Relaxed structures from a DFT study of the Frank partial of interstitial type in ZnTe (F-43m)

They can include metastable forms and reference structures, such as a clean host or a free molecule. Learned potentials proposed many of the starting structures, and made any amorphous part.

A clean dipole's atoms and cell (156 Te and 156 Zn atoms), relaxed in r2SCAN:
312
Lattice="22.5352 -23.0176 -0.1071 22.3779 23.0176 -0.1621 0 0 8.6483" pbc="T T T"
Zn 31.163 -10.597 -0.16
Zn 38.897 2.141 -0.233
Te 31.382 3.136 -0.165
Te 26.228 6.638 -0.16
Zn 23.716 -20.792 -0.07
Te 23.632 -18.148 -0.101
Zn 26.095 -17.266 -0.1
Te 26.086 -14.637 -0.113
Zn 28.598 -13.879 -0.121
Zn 21.156 -13.729 -0.111
Te 28.611 -11.245 -0.134
Zn 23.643 -10.18 -0.123
Te 31.157 -7.948 -0.148
Te 23.672 -7.527 -0.127
Zn 33.74 -7.422 -0.143
Zn 26.198 -6.689 -0.132
Te 33.726 -4.74 -0.09
Te 26.249 -4.023 -0.124
Zn 28.806 -3.222 -0.121
Te 28.841 -0.518 -0.082
Te 21.135 -0.446 -0.126
Zn 31.392 0.344 -0.079
Zn 23.686 0.421 -0.117
Te 23.681 3.086 -0.129
Zn 26.232 3.969 -0.14
Te 18.586 6.696 -0.116
Zn 21.142 7.513 -0.135
Te 11.056 7.884 -0.069
Zn 13.679 8.197 -0.084
Te 13.667 10.866 -0.074
Zn 16.25 11.399 -0.111
Zn 6.271 -4.75 -0.026
Zn 3.758 -1.324 -0.001
Te 8.457 4.676 0.007
Te 6.223 -2.138 0.058
Te 3.618 1.305 0.091
Zn 8.597 2.063 0.256
Zn 35.294 1.79 0.898
Te 9.866 -1.675 1.391
Zn 37.828 -1.283 1.822
Te 37.578 -5.411 1.926
Zn 40.141 -4.795 1.905
Te 40.254 -2.187 1.879
Te 37.718 1.29 1.917
Zn 42.5 2.209 1.895
Te 34.992 4.181 1.92
Zn 37.373 5.391 1.886
Zn 32.346 8.123 1.9
Te 32.425 10.781 1.92
Zn 29.931 14.93 1.939
Te 29.807 -14.814 2.041
Zn 24.874 -13.723 2.049
Te 32.38 -11.574 1.998
Te 17.422 -11.284 2.047
Te 24.883 -11.08 2.039
Zn 27.404 -10.285 2.029
Zn 19.876 -10.246 2.043
Te 34.954 -8.455 2.008
Te 12.518 -8.325 2.027
Te 19.905 -7.584 2.037
Te 27.431 -7.63 2.029
Zn 14.891 -7.071 2.038
Zn 29.983 -6.904 2.018
Zn 22.403 -6.65 2.035
Te 14.927 -4.392 2.025
Zn 9.961 -4.193 2.04
Te 30.028 -4.218 2.039
Te 22.435 -3.986 2.035
Zn 17.331 -3.224 2.029
Zn 24.97 -3.124 2.039
Te 17.299 -0.504 2.02
Te 24.994 -0.456 2.049
Zn 19.828 0.427 2.035
Te 10.774 1.8 2.048
Te 19.811 3.107 2.04
Te 27.536 3.087 2.024
Zn 22.378 3.961 2.033
Zn 30.065 4.029 1.993
Zn 14.875 4.299 2.047
Te 22.413 6.623 2.026
Te 30.019 6.751 1.965
Zn 24.947 7.511 2.004
Zn 17.395 7.713 2.049
Te 24.981 10.17 1.996
Te 17.424 10.374 2.048
Zn 19.976 11.106 2.024
Zn 27.475 11.14 1.966
Te 20 13.747 2.017
Te 27.505 13.797 1.968
Zn 22.512 14.584 1.997
Zn 15.032 14.994 2.047
Te 22.507 17.221 1.998
Zn 24.982 18.13 1.987
Zn 22.516 21.685 2.001
Te 22.567 -21.718 2.089
Te 19.986 -18.176 2.056
Zn 22.433 -17.241 2.059
Te 14.965 -15.01 2.057
Te 22.394 -14.604 2.052
Zn 17.4 -13.929 2.052
Zn 12.424 -10.973 2.051
Te 7.585 -5.464 2.128
Zn 32.618 -3.578 2.096
Te 32.657 -0.798 2.138
Zn 12.101 -0.479 2.052
Zn 27.547 0.408 2.07
Te 12.158 4.247 2.06
Te 14.809 7.043 2.072
Zn 9.817 8.819 2.099
Zn 12.45 11.899 2.095
Te 2.583 -2.243 2.163
Te 4.751 4.841 2.172
Zn 7.256 5.584 2.166
Zn 7.456 -1.261 2.254
Zn 4.771 2.211 2.262
Te 7.21 1.325 2.405
Zn 34.642 0.07 3.761
Te 36.489 -1.895 3.989
Zn 41.437 -1.317 4.044
Zn 36.355 -4.481 4.091
Te 41.352 1.295 4.054
Zn 38.896 2.142 4.09
Zn 33.593 4.729 4.108
Te 38.704 4.737 4.052
Te 33.643 7.401 4.056
Zn 28.731 7.612 4.129
Zn 36.02 8.673 4.057
Te 28.75 10.296 4.125
Zn 31.138 11.532 4.086
Zn 26.229 14.62 4.133
Te 26.211 17.256 4.145
Te 23.632 -18.148 4.223
Zn 18.765 -17.311 4.219
Zn 26.095 -17.266 4.225
Te 18.697 -14.693 4.214
Te 26.086 -14.637 4.212
Zn 28.598 -13.879 4.203
Zn 21.156 -13.729 4.213
Te 13.718 -11.697 4.213
Te 28.611 -11.245 4.19
Te 21.151 -11.085 4.206
Zn 31.163 -10.597 4.164
Zn 16.126 -10.514 4.209
Zn 23.643 -10.18 4.201
Te 16.185 -7.85 4.2
Te 31.157 -7.948 4.176
Zn 11.226 -7.59 4.186
Te 23.672 -7.527 4.197
Zn 33.74 -7.422 4.181
Zn 18.619 -6.743 4.198
Zn 26.198 -6.69 4.193
Te 11.274 -4.954 4.178
Te 33.726 -4.74 4.234
Te 18.639 -4.061 4.192
Te 26.249 -4.023 4.2
Zn 13.61 -3.632 4.184
Zn 28.806 -3.222 4.203
Zn 21.143 -3.119 4.197
Te 13.568 -0.926 4.192
Te 28.841 -0.518 4.242
Te 21.135 -0.446 4.199
Zn 15.954 0.3 4.178
Zn 31.392 0.344 4.245
Zn 23.686 0.421 4.208
Te 15.938 3.137 4.207
Te 23.681 3.086 4.195
Te 31.382 3.136 4.159
Zn 18.513 4.003 4.204
Zn 26.232 3.969 4.184
Zn 10.97 5.301 4.229
Te 26.228 6.638 4.164
Te 18.586 6.696 4.208
Zn 21.142 7.513 4.189
Zn 13.679 8.197 4.24
Te 21.196 10.171 4.184
Zn 23.717 11.04 4.16
Zn 16.25 11.399 4.213
Te 23.743 13.687 4.157
Te 16.241 14.031 4.207
Zn 18.798 14.688 4.181
Te 18.806 17.307 4.173
Zn 21.304 18.137 4.162
Te 21.34 20.776 4.162
Zn 23.716 -20.792 4.255
Te 8.842 -8.84 4.258
Zn 6.271 -4.751 4.298
Zn 3.758 -1.324 4.323
Te 8.457 4.676 4.331
Te 11.056 7.884 4.255
Te 13.667 10.866 4.251
Te 6.223 -2.139 4.382
Te 3.618 1.305 4.416
Zn 8.602 2.063 4.579
Zn 35.293 1.79 5.231
Te 9.866 -1.675 5.715
Zn 37.828 -1.283 6.146
Zn 40.141 -4.795 6.23
Te 40.253 -2.187 6.204
Te 37.719 1.29 6.241
Zn 42.5 2.209 6.219
Te 34.993 4.184 6.245
Zn 37.374 5.392 6.211
Zn 32.346 8.123 6.224
Te 32.425 10.781 6.244
Te 32.38 -11.574 6.322
Te 34.954 -8.455 6.332
Zn 29.982 -6.905 6.342
Te 37.578 -5.411 6.251
Te 14.927 -4.392 6.349
Te 17.299 -0.504 6.344
Te 27.536 3.087 6.348
Zn 30.065 4.029 6.317
Te 22.412 6.623 6.35
Te 30.019 6.751 6.289
Zn 24.947 7.511 6.328
Te 24.981 10.17 6.32
Zn 19.976 11.107 6.348
Zn 27.475 11.14 6.29
Te 20 13.747 6.342
Te 27.505 13.797 6.292
Zn 22.512 14.584 6.321
Zn 29.931 14.93 6.263
Te 22.506 17.221 6.322
Zn 24.982 18.13 6.311
Zn 22.516 21.685 6.325
Te 22.566 -21.717 6.413
Te 19.986 -18.176 6.381
Zn 22.433 -17.241 6.383
Te 14.965 -15.009 6.381
Te 29.807 -14.814 6.365
Te 22.394 -14.605 6.376
Zn 17.401 -13.928 6.376
Zn 24.874 -13.723 6.373
Te 17.422 -11.284 6.371
Te 24.882 -11.08 6.363
Zn 12.424 -10.973 6.375
Zn 27.403 -10.286 6.354
Zn 19.876 -10.245 6.367
Te 12.518 -8.325 6.352
Te 19.906 -7.584 6.361
Te 27.43 -7.631 6.353
Zn 14.891 -7.071 6.362
Zn 22.403 -6.65 6.359
Zn 9.961 -4.192 6.364
Te 30.027 -4.219 6.363
Te 22.435 -3.986 6.359
Zn 32.617 -3.581 6.42
Zn 17.331 -3.224 6.354
Zn 24.971 -3.124 6.363
Zn 12.102 -0.479 6.376
Te 24.994 -0.456 6.373
Zn 19.828 0.427 6.359
Zn 27.547 0.408 6.394
Te 10.775 1.801 6.373
Te 19.811 3.107 6.364
Zn 22.378 3.961 6.357
Te 12.159 4.248 6.384
Zn 14.875 4.299 6.371
Te 14.809 7.043 6.396
Zn 17.395 7.713 6.373
Zn 9.817 8.819 6.423
Te 17.424 10.374 6.372
Zn 12.45 11.899 6.419
Zn 15.032 14.994 6.372
Te 7.585 -5.464 6.452
Te 2.583 -2.243 6.487
Te 32.653 -0.802 6.462
Te 4.751 4.841 6.496
Zn 7.255 5.584 6.491
Zn 7.456 -1.26 6.579
Zn 4.772 2.211 6.586
Te 7.212 1.325 6.727
Zn 34.641 0.069 8.079
Te 36.488 -1.894 8.313
Zn 36.355 -4.481 8.415
Zn 41.437 -1.317 8.368
Te 41.353 1.295 8.379
Zn 33.592 4.731 8.432
Te 38.705 4.737 8.376
Te 33.642 7.402 8.38
Zn 36.02 8.673 8.382
Te 28.75 10.296 8.449
Zn 31.138 11.532 8.41
Zn 18.765 -17.311 8.543
Te 18.697 -14.693 8.538
Te 13.718 -11.697 8.537
Te 21.151 -11.085 8.53
Zn 16.126 -10.514 8.533
Te 16.185 -7.85 8.524
Zn 11.226 -7.59 8.51
Zn 18.619 -6.743 8.522
Te 11.274 -4.954 8.502
Te 18.639 -4.061 8.517
Zn 13.61 -3.632 8.509
Zn 21.143 -3.119 8.521
Te 13.568 -0.925 8.516
Zn 15.954 0.3 8.502
Te 15.938 3.137 8.531
Zn 18.513 4.003 8.528
Zn 28.731 7.612 8.453
Te 21.196 10.171 8.508
Zn 23.717 11.04 8.484
Te 23.743 13.687 8.481
Te 16.241 14.031 8.531
Zn 26.229 14.62 8.458
Zn 18.798 14.688 8.505
Te 18.806 17.307 8.497
Te 26.211 17.256 8.469
Zn 21.304 18.137 8.486
Te 21.34 20.776 8.486
Te 8.842 -8.84 8.582
Zn 10.97 5.301 8.554
